Relaxed structures from a DFT study of these cases:
- (cyclopentadienyl)tris(dimethylamido)hafnium adsorbed on a full inhibitor layer of butanethiol (bound by BuSH → C4H9S* + ½ H2; 6.1 per nm²) on bare Cu(111)
- the reaction HfCp(NMe2)3 → Hf(C5H5)(NMe2)2* + NMe2* (HfCp(NMe2)3 = (cyclopentadienyl)tris(dimethylamido)hafnium) at a full inhibitor layer of butanethiol (bound by BuSH → C4H9S* + ½ H2; 6.1 per nm²) on bare Cu(111)
- the reaction [C4H9S]* + HfCp(NMe2)3 → NMe2* + [C4H9S]Hf(C5H5)(NMe2)2 (HfCp(NMe2)3 = (cyclopentadienyl)tris(dimethylamido)hafnium) at a full inhibitor layer of butanethiol (bound by BuSH → C4H9S* + ½ H2; 6.1 per nm²) on bare Cu(111)
- the reaction HfCp(NMe2)3 → C11H22HfN3* + H* (by C-H scission; HfCp(NMe2)3 = (cyclopentadienyl)tris(dimethylamido)hafnium) at a full inhibitor layer of butanethiol (bound by BuSH → C4H9S* + ½ H2; 6.1 per nm²) on bare Cu(111)
- (cyclopentadienyl)tris(dimethylamido)hafnium adsorbed on a full inhibitor layer of butanethiol (bound by BuSH → C4H9S* + ½ H2; 6.1 per nm²), less one molecule per cell, on bare Cu(111)
- the reaction HfCp(NMe2)3 → C11H22HfN3* + H* (by C-H scission; HfCp(NMe2)3 = (cyclopentadienyl)tris(dimethylamido)hafnium) at a full inhibitor layer of butanethiol (bound by BuSH → C4H9S* + ½ H2; 6.1 per nm²), less one molecule per cell, on bare Cu(111)
- the reaction [C4H9S]* + HfCp(NMe2)3 → NMe2* + [C4H9S]Hf(C5H5)(NMe2)2 (HfCp(NMe2)3 = (cyclopentadienyl)tris(dimethylamido)hafnium) at a full inhibitor layer of butanethiol (bound by BuSH → C4H9S* + ½ H2; 6.1 per nm²), less one molecule per cell, on bare Cu(111)
- the reaction HfCp(NMe2)3 → Hf(C5H5)(NMe2)2* + NMe2* (HfCp(NMe2)3 = (cyclopentadienyl)tris(dimethylamido)hafnium) at a full inhibitor layer of butanethiol (bound by BuSH → C4H9S* + ½ H2; 6.1 per nm²), less one molecule per cell, on bare Cu(111)

They can include metastable forms and reference structures, such as a clean host or a free molecule. Learned potentials proposed many of the starting structures, and made any amorphous part.

A slab (C43Cu108H95HfN3S8), relaxed in r2SCAN+rVV10 with the first 54 atoms held:
258
Lattice="13.0813 0 0 -6.5407 11.3288 0 0 0 32.5" pbc="T T F"
Cu 2.907 0 6
Cu 7.267 0 6
Cu 11.628 0 6
Cu 0.727 1.259 6
Cu 5.087 1.259 6
Cu 9.448 1.259 6
Cu -1.454 2.518 6
Cu 2.907 2.518 6
Cu 7.267 2.518 6
Cu 0.727 3.776 6
Cu 5.087 3.776 6
Cu 9.448 3.776 6
Cu -1.454 5.035 6
Cu 2.907 5.035 6
Cu 7.267 5.035 6
Cu -3.634 6.294 6
Cu 0.727 6.294 6
Cu 5.087 6.294 6
Cu -1.454 7.553 6
Cu 2.907 7.553 6
Cu 7.267 7.553 6
Cu -3.634 8.811 6
Cu 0.727 8.811 6
Cu 5.087 8.811 6
Cu -5.814 10.07 6
Cu -1.453 10.07 6
Cu 2.907 10.07 6
Cu 1.454 0 8.056
Cu 5.814 0 8.056
Cu 10.174 0 8.056
Cu -0.727 1.259 8.056
Cu 3.634 1.259 8.056
Cu 7.994 1.259 8.056
Cu 1.454 2.518 8.056
Cu 5.814 2.518 8.056
Cu 10.174 2.518 8.056
Cu -0.727 3.776 8.056
Cu 3.634 3.776 8.056
Cu 7.994 3.776 8.056
Cu -2.907 5.035 8.056
Cu 1.454 5.035 8.056
Cu 5.814 5.035 8.056
Cu -0.727 6.294 8.056
Cu 3.634 6.294 8.056
Cu 7.994 6.294 8.056
Cu -2.907 7.553 8.056
Cu 1.454 7.553 8.056
Cu 5.814 7.553 8.056
Cu -5.087 8.811 8.056
Cu -0.727 8.811 8.056
Cu 3.634 8.811 8.056
Cu -2.907 10.07 8.056
Cu 1.454 10.07 8.056
Cu 5.814 10.07 8.056
Cu 2.169 1.25 10.143
Cu 6.527 1.239 10.136
Cu 10.886 1.246 10.141
Cu -0.013 2.503 10.075
Cu 4.36 2.524 10.119
Cu 8.715 2.512 10.095
Cu 2.188 3.748 10.088
Cu 6.524 3.742 10.104
Cu 10.893 3.751 10.098
Cu -0.036 5.024 10.082
Cu 4.363 5.024 10.104
Cu 8.723 5.024 10.106
Cu -2.19 6.298 10.096
Cu 2.187 6.3 10.087
Cu 6.522 6.303 10.101
Cu -0.012 7.543 10.076
Cu 4.36 7.523 10.121
Cu 8.716 7.536 10.093
Cu -2.194 8.803 10.138
Cu 2.17 8.799 10.14
Cu 6.528 8.809 10.136
Cu -4.361 10.07 10.096
Cu 0.001 10.062 10.101
Cu 4.362 10.065 10.097
Cu -2.179 11.315 10.098
Cu 2.181 11.308 10.096
Cu 6.542 11.314 10.105
Cu 9.448 1.253 12.149
Cu 0.735 3.795 12.07
Cu -1.437 5.027 12.128
Cu 2.873 5.027 12.086
Cu 7.284 5.024 12.059
Cu 0.737 6.255 12.068
Cu 7.263 7.481 12.148
Cu -3.63 8.801 12.146
Cu -5.808 10.122 12.15
Cu -1.448 10.117 12.148
Cu 2.911 10.101 12.14
Cu -3.629 11.28 12.142
Cu 0.735 11.254 12.145
Cu 0.725 1.291 12.16
Cu 5.089 1.277 12.153
Cu -1.439 2.565 12.153
Cu 2.883 2.601 12.19
Cu 7.266 2.566 12.155
Cu 9.452 3.731 12.155
Cu 5.095 3.78 12.217
Cu -3.631 6.321 12.15
Cu 5.095 6.271 12.217
Cu -1.437 7.484 12.153
Cu 2.882 7.453 12.19
Cu 0.724 8.761 12.156
Cu 5.088 8.776 12.152
Cu 5.09 11.263 12.155
S 7.917 1.238 13.907
S 12.283 1.232 13.926
S 3.566 1.251 13.905
S -2.868 5.018 13.939
S -0.814 8.814 13.92
S 3.566 8.798 13.906
S 7.93 8.791 13.902
S 5.168 5.027 14.134
H -0.025 4.163 14.453
H -0.067 5.914 14.505
H 7.386 4.16 14.567
H 7.362 5.929 14.61
C 6.829 5.028 14.931
C -0.274 5.015 15.101
H 0.986 0.297 15.244
H 5.278 7.77 15.237
H 0.982 9.707 15.248
H 9.732 0.416 15.259
H 5.374 0.455 15.272
H 1 2.063 15.305
H 5.278 2.229 15.266
H 9.64 2.184 15.29
H 2.343 4.15 15.272
H 2.306 5.9 15.258
H -3.432 7.826 15.277
H 0.996 7.941 15.258
H 5.39 9.543 15.281
H -3.344 9.595 15.272
C 0.357 1.182 15.372
C 4.697 1.308 15.368
C 9.052 1.265 15.37
C -1.745 4.967 15.425
C -4.022 8.743 15.369
C 4.706 8.694 15.361
C 0.353 8.819 15.356
C 2.096 5.025 15.882
H -2.008 4.048 15.956
H -2.049 5.817 16.043
C 0.638 4.999 16.317
C 6.744 4.987 16.445
H 8.713 4.154 16.636
H 7.648 0.283 16.66
H 12.006 0.259 16.674
H 3.256 0.387 16.668
C -0.434 1.149 16.665
C 8.253 1.198 16.658
C 3.904 1.272 16.661
H -1.113 2.009 16.701
H 7.542 2.031 16.695
H 3.238 2.142 16.704
H 2.784 5.047 16.727
H 8.669 5.897 16.717
H 3.251 7.835 16.683
H -1.096 7.948 16.679
H 7.55 7.952 16.678
C 3.914 8.708 16.654
C -4.824 8.789 16.656
C -0.425 8.815 16.657
H 3.264 9.591 16.674
H -5.433 9.7 16.671
H -1.072 9.7 16.695
H 6.198 4.091 16.765
H 6.167 5.845 16.813
H 0.434 4.105 16.921
H 0.412 5.859 16.961
C 8.145 4.994 17.051
H 5.484 0.396 17.835
H 9.901 0.439 17.819
H 1.127 7.902 17.834
H -3.2 9.556 17.844
H 1.167 9.646 17.838
H 5.492 9.569 17.841
H 1.141 0.3 17.861
C 0.457 1.154 17.903
C 9.143 1.226 17.899
C 4.804 1.254 17.894
H 1.095 2.045 17.887
H 5.443 2.144 17.888
H 9.696 2.173 17.925
H -3.356 7.815 17.893
H 5.45 7.822 17.877
C -3.936 8.745 17.896
C 4.811 8.712 17.889
C 0.486 8.79 17.878
H 4.055 4.058 18.303
H 4.208 5.809 18.414
C 8.146 4.919 18.569
H 7.678 3.991 18.907
H 1.714 4.16 18.997
C 4.276 4.879 19.002
H 9.159 4.947 18.978
H 7.587 5.75 19.009
H 1.891 5.916 18.991
H 7.855 0.08 19.222
H 12.093 0.234 19.238
H 3.39 0.305 19.243
C 8.36 1.05 19.194
C -0.342 1.115 19.199
C 4.016 1.201 19.197
C -0.285 8.802 19.191
C 4.019 8.755 19.19
C -4.727 8.854 19.194
H 3.372 9.636 19.23
H -5.272 9.8 19.247
H 7.587 1.816 19.298
H -0.983 1.996 19.29
H 3.36 2.069 19.298
H 5.308 4.763 19.327
H -0.928 7.922 19.276
H 3.382 7.872 19.293
H 7.618 8.05 19.272
H -0.925 9.687 19.265
C 2 5.02 19.624
H 0.392 8.806 20.048
H 0.314 1.087 20.071
H 9.014 1.112 20.067
H 4.679 1.191 20.067
N 3.36 4.889 20.12
H -4.074 8.794 20.067
H 4.681 8.792 20.06
H 1.286 5.099 20.446
H 5.884 6.681 20.889
H 6.661 4.107 20.996
H 1.747 2.832 21.189
H 2.694 7.475 21.622
H 2.381 1.261 21.689
C 6.246 4.682 21.809
C 5.846 6.04 21.758
H 0.967 7.403 21.995
C 2.054 2.245 22.058
Hf 3.7 4.754 22.144
C 1.973 7.225 22.407
H 1.161 2.082 22.682
N 3.105 2.915 22.803
N 2.126 5.85 22.834
C 5.354 6.398 23.034
C 6.005 4.204 23.115
H 2.114 7.938 23.235
H 4.963 7.363 23.318
H 6.199 3.201 23.461
H 0.122 5.641 23.461
H 3.937 1.151 23.63
C 1.147 5.502 23.839
C 3.501 2.114 23.938
C 5.451 5.259 23.874
H 1.262 4.458 24.135
H 2.636 1.881 24.578
H 4.232 2.636 24.555
H 1.241 6.127 24.741
H 5.142 5.211 24.908

A slab (C32Cu108H72S8), relaxed in r2SCAN+rVV10 with the first 54 atoms held:
220
Lattice="13.0813 0 0 -6.5407 11.3288 0 0 0 27.5" pbc="T T F"
Cu 2.907 0 6
Cu 7.267 0 6
Cu 11.628 0 6
Cu 0.727 1.259 6
Cu 5.087 1.259 6
Cu 9.448 1.259 6
Cu -1.454 2.518 6
Cu 2.907 2.518 6
Cu 7.267 2.518 6
Cu 0.727 3.776 6
Cu 5.087 3.776 6
Cu 9.448 3.776 6
Cu -1.454 5.035 6
Cu 2.907 5.035 6
Cu 7.267 5.035 6
Cu -3.634 6.294 6
Cu 0.727 6.294 6
Cu 5.087 6.294 6
Cu -1.454 7.553 6
Cu 2.907 7.553 6
Cu 7.267 7.553 6
Cu -3.634 8.811 6
Cu 0.727 8.811 6
Cu 5.087 8.811 6
Cu -5.814 10.07 6
Cu -1.453 10.07 6
Cu 2.907 10.07 6
Cu 1.454 0 8.055
Cu 5.814 0 8.055
Cu 10.174 0 8.055
Cu -0.727 1.259 8.055
Cu 3.634 1.259 8.055
Cu 7.994 1.259 8.055
Cu 1.454 2.518 8.055
Cu 5.814 2.518 8.055
Cu 10.174 2.518 8.055
Cu -0.727 3.776 8.055
Cu 3.634 3.776 8.055
Cu 7.994 3.776 8.055
Cu -2.907 5.035 8.055
Cu 1.454 5.035 8.055
Cu 5.814 5.035 8.055
Cu -0.727 6.294 8.055
Cu 3.634 6.294 8.055
Cu 7.994 6.294 8.055
Cu -2.907 7.553 8.055
Cu 1.454 7.553 8.055
Cu 5.814 7.553 8.055
Cu -5.087 8.811 8.055
Cu -0.727 8.811 8.055
Cu 3.634 8.811 8.055
Cu -2.907 10.07 8.055
Cu 1.454 10.07 8.055
Cu 5.814 10.07 8.055
Cu 8.728 0.003 10.116
Cu 6.52 1.224 10.102
Cu -0.028 2.513 10.098
Cu 4.344 2.487 10.069
Cu 8.724 2.523 10.093
Cu 2.181 3.739 10.089
Cu 6.533 3.781 10.065
Cu 10.867 3.758 10.118
Cu -0.013 5.023 10.078
Cu 4.344 5.03 10.066
Cu -2.191 6.281 10.103
Cu 2.189 6.307 10.088
Cu 6.551 6.28 10.121
Cu 0 7.544 10.079
Cu 4.364 7.548 10.082
Cu 8.73 7.496 10.115
Cu -2.18 8.794 10.132
Cu 2.186 8.809 10.145
Cu 6.542 8.794 10.135
Cu -4.359 10.053 10.097
Cu 0.018 10.069 10.115
Cu 4.375 10.083 10.103
Cu -2.187 11.296 10.099
Cu 6.541 11.316 10.105
Cu 2.163 1.237 10.153
Cu 10.887 1.269 10.165
Cu 8.693 4.996 10.151
Cu 7.178 2.536 12.007
Cu 5.036 3.773 12.043
Cu 5.072 1.265 12.139
Cu 0.777 3.798 12.11
Cu -1.336 5.024 12.099
Cu 2.907 5.011 12.111
Cu 0.775 6.264 12.093
Cu 5.063 6.256 12.091
Cu -1.425 7.469 12.143
Cu -3.612 8.744 12.126
Cu 5.092 8.777 12.136
Cu -5.821 10.124 12.134
Cu -1.425 10.106 12.147
Cu 2.92 10.145 12.144
Cu 7.284 0.012 12.189
Cu 0.737 1.302 12.167
Cu 9.442 1.349 12.161
Cu -1.446 2.611 12.193
Cu 2.9 2.568 12.189
Cu 7.171 4.986 12.23
Cu 9.468 6.176 12.18
Cu 2.908 7.446 12.185
Cu 7.271 7.435 12.169
Cu 0.754 8.797 12.156
Cu -3.63 11.247 12.161
Cu 5.091 11.307 12.177
S 10.278 4.638 13.716
S 3.654 1.124 13.939
Cu 8.338 3.45 13.936
S -0.769 8.755 13.911
S 3.562 8.807 13.885
S 7.965 8.804 13.852
S 12.39 1.191 13.959
S 8.229 1.224 14.075
H 5.063 3.548 14.458
S 6.948 5.079 14.538
H 4.097 5.828 14.5
H -1.572 6.204 15.022
H -3.234 8.026 15.137
H 1.011 0.002 15.177
C 5.413 4.292 15.18
H 5.411 7.926 15.159
H -1.294 11.158 15.194
H 5.612 1.553 15.285
C -2.268 5.405 15.29
H 0.949 7.722 15.251
C 4.71 8.744 15.333
C -4.014 8.761 15.336
H 1.05 9.484 15.311
H 5.276 9.679 15.313
C 4.81 0.818 15.357
C 0.445 0.91 15.401
H 1.144 1.749 15.407
C 4.332 5.32 15.446
C 0.363 8.637 15.376
H -3.539 9.745 15.386
H 3.131 11.123 15.36
C 9.291 0.805 15.528
H 10.136 1.494 15.502
H 2.791 3.816 15.486
H -0.828 3.87 15.72
H -3.163 5.85 15.737
H 2.226 5.426 15.868
C 3.054 4.727 16.039
H 5.701 3.766 16.096
H 4.729 6.082 16.124
C -1.635 4.404 16.236
H 7.777 7.462 16.449
H 10.698 3.651 16.515
H 3.274 7.689 16.532
C -4.815 8.435 16.579
C 3.919 8.57 16.616
H 3.345 0.091 16.749
C -0.315 0.802 16.711
C 4.056 0.92 16.67
H 3.452 1.833 16.67
H -1.141 7.805 16.66
C -0.434 8.639 16.666
H 7.463 9.17 16.693
H 3.243 9.423 16.746
H -1.044 9.547 16.72
H 5.521 11.293 16.666
H 7.697 0.164 16.814
C 8.485 0.925 16.807
H 7.971 1.895 16.819
H -0.921 1.7 16.861
H -0.248 5.726 17.205
C 3.18 4.444 17.531
C -1.095 5.091 17.487
H 4.029 3.789 17.747
H -3.184 7.64 17.728
H 5.453 7.551 17.729
H -5.293 11.061 17.739
H 5.631 1.803 17.84
H 1.067 7.635 17.838
C -3.947 8.418 17.833
C 4.819 8.438 17.84
H 5.64 0.058 17.855
C 0.626 0.619 17.901
C 4.974 0.927 17.888
H 1.323 1.463 17.941
H 2.284 3.965 17.935
H -1.863 5.762 17.889
C 0.457 8.544 17.9
H 5.506 9.289 17.874
H -3.396 9.364 17.911
H 1.166 9.379 17.902
H 3.395 11.207 18.013
C 9.344 0.799 18.062
H 10.072 1.617 18.08
H 3.339 5.373 18.086
H 0.078 3.411 18.191
C -0.667 4.113 18.57
H -1.522 3.53 18.922
H 7.786 7.238 19.054
H 3.356 7.506 19.147
C 8.331 8.184 19.105
C 4.039 8.359 19.146
C -0.104 0.493 19.232
C 4.201 0.928 19.2
H -1.022 7.688 19.236
C -0.34 8.541 19.198
H 5.758 10.965 19.235
H 3.563 0.042 19.279
C 8.518 0.812 19.342
H 3.553 1.805 19.273
H 7.596 8.979 19.256
H 3.436 9.258 19.302
H -0.945 9.447 19.291
H -0.702 1.382 19.44
H 7.931 1.731 19.419
H -0.235 4.627 19.431
H 1.276 11.302 19.367
H -4.105 8.154 19.985
H 4.708 8.251 20.002
H 0.599 0.363 20.058
H 4.872 0.933 20.061
H 0.316 8.485 20.07
H 9.153 0.744 20.228

A slab (C43Cu108H95HfN3S8), relaxed in r2SCAN+rVV10 with the first 54 atoms held:
258
Lattice="13.0813 0 0 -6.5407 11.3288 0 0 0 32.5" pbc="T T F"
Cu 2.907 0 6
Cu 7.267 0 6
Cu 11.628 0 6
Cu 0.727 1.259 6
Cu 5.087 1.259 6
Cu 9.448 1.259 6
Cu -1.454 2.518 6
Cu 2.907 2.518 6
Cu 7.267 2.518 6
Cu 0.727 3.776 6
Cu 5.087 3.776 6
Cu 9.448 3.776 6
Cu -1.454 5.035 6
Cu 2.907 5.035 6
Cu 7.267 5.035 6
Cu -3.634 6.294 6
Cu 0.727 6.294 6
Cu 5.087 6.294 6
Cu -1.454 7.553 6
Cu 2.907 7.553 6
Cu 7.267 7.553 6
Cu -3.634 8.811 6
Cu 0.727 8.811 6
Cu 5.087 8.811 6
Cu -5.814 10.07 6
Cu -1.453 10.07 6
Cu 2.907 10.07 6
Cu 1.454 0 8.056
Cu 5.814 0 8.056
Cu 10.174 0 8.056
Cu -0.727 1.259 8.056
Cu 3.634 1.259 8.056
Cu 7.994 1.259 8.056
Cu 1.454 2.518 8.056
Cu 5.814 2.518 8.056
Cu 10.174 2.518 8.056
Cu -0.727 3.776 8.056
Cu 3.634 3.776 8.056
Cu 7.994 3.776 8.056
Cu -2.907 5.035 8.056
Cu 1.454 5.035 8.056
Cu 5.814 5.035 8.056
Cu -0.727 6.294 8.056
Cu 3.634 6.294 8.056
Cu 7.994 6.294 8.056
Cu -2.907 7.553 8.056
Cu 1.454 7.553 8.056
Cu 5.814 7.553 8.056
Cu -5.087 8.811 8.056
Cu -0.727 8.811 8.056
Cu 3.634 8.811 8.056
Cu -2.907 10.07 8.056
Cu 1.454 10.07 8.056
Cu 5.814 10.07 8.056
Cu 2.161 1.246 10.141
Cu 6.526 1.239 10.111
Cu 10.887 1.262 10.135
Cu -0.028 2.51 10.086
Cu 4.354 2.524 10.111
Cu 8.721 2.531 10.081
Cu 2.169 3.745 10.096
Cu 6.529 3.774 10.1
Cu 10.87 3.756 10.132
Cu -0.051 5.022 10.11
Cu 4.352 5.018 10.101
Cu 8.729 5.014 10.062
Cu -2.173 6.296 10.108
Cu 2.174 6.297 10.097
Cu 6.547 6.266 10.135
Cu 4.366 7.512 10.109
Cu 8.717 7.528 10.085
Cu -0.003 7.551 10.088
Cu -2.187 8.793 10.124
Cu 2.179 8.804 10.138
Cu 6.528 8.797 10.136
Cu -4.363 10.065 10.096
Cu 0.015 10.068 10.11
Cu 4.364 10.066 10.09
Cu -2.19 11.316 10.079
Cu 2.184 11.324 10.109
Cu 6.544 11.308 10.1
Cu 5.07 1.248 12.13
Cu 9.46 1.304 12.117
Cu 7.241 2.533 12.054
Cu 0.713 3.806 12.111
Cu 2.875 5.011 12.098
Cu 7.438 4.955 12.123
Cu 0.715 6.247 12.107
Cu -3.618 6.3 12.092
Cu 7.26 7.468 12.143
Cu -3.622 8.782 12.128
Cu 5.069 8.775 12.139
Cu -1.448 10.1 12.095
Cu 2.921 10.116 12.141
Cu -3.637 11.264 12.143
Cu 5.091 11.288 12.131
Cu 0.726 1.288 12.151
Cu -1.459 2.595 12.171
Cu 2.878 2.579 12.182
Cu 5.084 3.759 12.198
Cu -1.481 5.015 12.2
Cu 5.095 6.256 12.181
Cu 2.895 7.441 12.174
Cu -1.434 7.496 12.186
Cu 0.752 8.786 12.166
Cu -5.828 10.106 12.163
Cu 0.733 11.302 12.178
S 9.686 4.661 13.619
S 3.61 1.212 13.919
S 8.067 1.34 13.923
S 12.306 1.28 13.918
S -0.688 8.717 13.948
S -5.088 8.822 13.896
S 3.485 8.813 13.92
S 5.708 4.996 14.018
Cu 7.423 3.534 14.359
H 2.844 5.242 14.42
H -2.376 6.39 14.936
H 9.821 0.131 15.018
H 3.126 3.668 15.132
H 5.459 8.072 15.102
H 5.424 0.309 15.224
H 1.162 0.692 15.227
C -3.04 5.556 15.184
H 5.266 9.824 15.189
H -3.436 10.018 15.174
C 9.191 0.96 15.344
C 4.793 1.193 15.345
H 5.431 2.079 15.252
H 0.841 2.429 15.29
C 3.21 4.741 15.331
H 0.167 6.941 15.33
H -3.222 8.273 15.306
H 1.285 8.317 15.277
C 4.735 8.871 15.281
C -3.959 9.073 15.34
C 0.377 1.44 15.362
C 0.238 8.03 15.397
H 9.816 1.847 15.46
C 4.665 5.099 15.549
H 9.086 5.954 15.541
H -1.465 4.244 15.814
H 7.544 3.584 15.909
H 4.776 6.126 15.909
H 5.162 4.423 16.248
C -2.403 4.647 16.218
H 1.307 4.729 16.319
H 10.013 3.796 16.402
H 2.163 6.245 16.448
C 2.301 5.161 16.488
H 1.393 10.983 16.485
C 8.409 0.637 16.597
H 3.438 7.804 16.614
H 7.666 8.192 16.639
C 4.033 8.724 16.617
C -4.749 9.061 16.634
H 3.407 0.287 16.71
H 12.223 0.264 16.654
C -0.373 1.247 16.666
C 4.036 1.182 16.66
H 7.608 1.374 16.717
H 3.349 2.033 16.694
H 11.9 1.982 16.744
H -1.412 8.275 16.74
C -0.359 8.563 16.685
H 3.318 9.542 16.747
H -0.355 9.659 16.66
H -5.4 9.943 16.671
H -1.531 6.276 17.307
C -2.134 5.389 17.522
H 5.705 7.849 17.621
H 10.177 0.031 17.69
H 5.675 0.383 17.796
H 1.368 0.648 17.78
C 9.292 0.657 17.841
H 5.588 2.129 17.816
C 5.01 8.679 17.785
H 5.626 9.584 17.787
H -3.066 9.781 17.773
C 4.973 1.221 17.864
C 0.535 1.35 17.888
H 0.991 2.347 17.918
H 8.091 3.599 17.89
C 2.807 4.78 17.875
H -3.087 5.752 17.93
H 0.475 6.992 17.91
H -3.321 8.058 17.882
C 0.371 8.082 17.937
H 1.391 8.48 17.934
C -3.847 9.019 17.865
H 9.677 1.673 17.985
H 2.993 3.707 17.955
H 6.164 5.273 17.966
H 3.749 5.289 18.099
H 7.7 6.127 18.122
H -0.5 4.121 18.171
C -1.431 4.538 18.567
H 2.087 5.055 18.651
C 6.877 5.681 18.689
H -2.068 3.702 18.872
C 8.013 3.636 18.977
H 1.683 10.483 18.979
C 8.549 0.192 19.085
H 3.69 7.627 19.149
C 4.322 8.521 19.132
H 12.438 0.078 19.196
C -0.203 1.079 19.193
C 4.237 1.158 19.196
C -0.353 8.49 19.216
C -4.596 9.217 19.176
H -0.54 9.568 19.237
H -5.156 10.155 19.173
H 3.65 0.24 19.282
H 7.653 0.794 19.258
H -1.018 1.791 19.338
H 3.545 1.998 19.309
H 6.389 6.464 19.268
H -1.323 7.99 19.286
H 3.679 9.376 19.35
H 7.771 8.409 19.358
H -1.183 5.115 19.462
H 8.417 2.846 19.594
N 7.375 4.632 19.575
H 5.049 8.44 19.944
H 9.18 0.254 19.977
H 4.938 1.182 20.036
H -3.905 9.248 20.021
H 0.465 1.153 20.055
H 0.224 8.232 20.107
H 4.369 5.685 20.339
H -3.298 7.01 20.593
H 9.675 5.262 20.813
C 4.717 5.462 21.336
C -3.438 6.221 21.345
H 4.44 3.256 21.45
Hf 7.146 4.84 21.691
H 6.549 1.921 21.806
H 8.131 1.151 21.85
C 4.752 4.174 21.928
H -2.574 6.244 22.024
N 8.39 6.388 22.073
H 5.323 7.452 22.121
H -4.577 8.493 22.158
C 7.498 1.896 22.349
C 5.211 6.39 22.277
N 8.134 3.2 22.361
H 10.109 2.465 22.488
C 8.383 7.624 22.819
C 9.422 3.138 23.021
H 9.881 4.125 23.071
C 5.266 4.308 23.238
H 7.297 1.531 23.368
H 7.449 7.741 23.366
C 5.559 5.678 23.452
H -3.874 7.652 23.546
H 5.425 3.507 23.944
H 9.327 2.757 24.049
H 5.973 6.101 24.356
